Relaxed crystal structures

Zr3V3O (Fd-3m), relaxed in r2SCAN:
{"group": "Fd-3m", "origin": 2, "cell": {"a": 12.132}, "sites": [["Zr", "48f", 0.4355, 0.125, 0.125], ["V", "16c", 0, 0, 0], ["V", "32e", 0.2028, 0.2028, 0.2028], ["O", "16d", 0.5, 0.5, 0.5]]}

Zr3Nb3O (Fd-3m), relaxed in r2SCAN:
{"group": "Fd-3m", "origin": 2, "cell": {"a": 12.596}, "sites": [["Zr", "48f", 0.4407, 0.125, 0.125], ["Nb", "16c", 0, 0, 0], ["Nb", "32e", 0.2092, 0.2092, 0.2092], ["O", "16d", 0.5, 0.5, 0.5]]}

Zr3Nb3C (Fd-3m), relaxed in r2SCAN:
{"group": "Fd-3m", "origin": 2, "cell": {"a": 12.691}, "sites": [["Zr", "48f", 0.44, 0.125, 0.125], ["Nb", "16c", 0, 0, 0], ["Nb", "32e", 0.2078, 0.2078, 0.2078], ["C", "16d", 0.5, 0.5, 0.5]]}

Zr3Ta3C (Fd-3m), relaxed in r2SCAN:
{"group": "Fd-3m", "origin": 2, "cell": {"a": 12.709}, "sites": [["Zr", "48f", 0.4382, 0.125, 0.125], ["Ta", "16c", 0, 0, 0], ["Ta", "32e", 0.2073, 0.2073, 0.2073], ["C", "16d", 0.5, 0.5, 0.5]]}

Zr3TiNb2N (Fd-3m), relaxed in r2SCAN:
{"group": "Fd-3m", "origin": 2, "cell": {"a": 12.563}, "sites": [["Zr", "48f", 0.4425, 0.125, 0.125], ["Ti", "16c", 0, 0, 0], ["Nb", "32e", 0.2073, 0.2073, 0.2073], ["N", "16d", 0.5, 0.5, 0.5]]}

Zr3Ti2NbO (Fd-3m), relaxed in r2SCAN:
{"group": "Fd-3m", "origin": 2, "cell": {"a": 12.498}, "sites": [["Zr", "48f", 0.4406, 0.125, 0.125], ["Nb", "16c", 0, 0, 0], ["Ti", "32e", 0.2081, 0.2081, 0.2081], ["O", "16d", 0.5, 0.5, 0.5]]}

Zr3Ti2TaO (Fd-3m), relaxed in r2SCAN:
{"group": "Fd-3m", "origin": 2, "cell": {"a": 12.5}, "sites": [["Zr", "48f", 0.4394, 0.125, 0.125], ["Ta", "16c", 0, 0, 0], ["Ti", "32e", 0.2086, 0.2086, 0.2086], ["O", "16d", 0.5, 0.5, 0.5]]}

Zr3Ti2MoN (Fd-3m), relaxed in r2SCAN:
{"group": "Fd-3m", "origin": 2, "cell": {"a": 12.399}, "sites": [["Zr", "48f", 0.4416, 0.125, 0.125], ["Mo", "16c", 0, 0, 0], ["Ti", "32e", 0.2063, 0.2063, 0.2063], ["N", "16d", 0.5, 0.5, 0.5]]}

Zr3Nb2MoO (Fd-3m), relaxed in PBEsol:
{"group": "Fd-3m", "origin": 2, "cell": {"a": 12.393}, "sites": [["Zr", "48f", 0.4395, 0.125, 0.125], ["Mo", "16c", 0, 0, 0], ["Nb", "32e", 0.208, 0.208, 0.208], ["O", "16d", 0.5, 0.5, 0.5]]}

Zr5MoN (Fd-3m), relaxed in PBEsol:
{"group": "Fd-3m", "origin": 2, "cell": {"a": 12.626}, "sites": [["Zr", "48f", 0.4448, 0.125, 0.125], ["Mo", "16c", 0, 0, 0], ["Zr", "32e", 0.2104, 0.2104, 0.2104], ["N", "16d", 0.5, 0.5, 0.5]]}

Zr4Pd2O (Fd-3m), relaxed in PBEsol:
{"group": "Fd-3m", "origin": 2, "cell": {"a": 12.384}, "sites": [["Zr", "48f", 0.4439, 0.125, 0.125], ["Zr", "16c", 0, 0, 0], ["Pd", "32e", 0.2145, 0.2145, 0.2145], ["O", "16d", 0.5, 0.5, 0.5]]}

Zr3NbPd2N (Fd-3m), relaxed in PBEsol:
{"group": "Fd-3m", "origin": 2, "cell": {"a": 12.228}, "sites": [["Zr", "48f", 0.4397, 0.125, 0.125], ["Nb", "16c", 0, 0, 0], ["Pd", "32e", 0.2075, 0.2075, 0.2075], ["N", "16d", 0.5, 0.5, 0.5]]}

Zr3NbNi2N (Fd-3m), relaxed in r2SCAN:
{"group": "Fd-3m", "origin": 2, "cell": {"a": 12.011}, "sites": [["Zr", "48f", 0.4372, 0.125, 0.125], ["Nb", "16c", 0, 0, 0], ["Ni", "32e", 0.2019, 0.2019, 0.2019], ["N", "16d", 0.5, 0.5, 0.5]]}
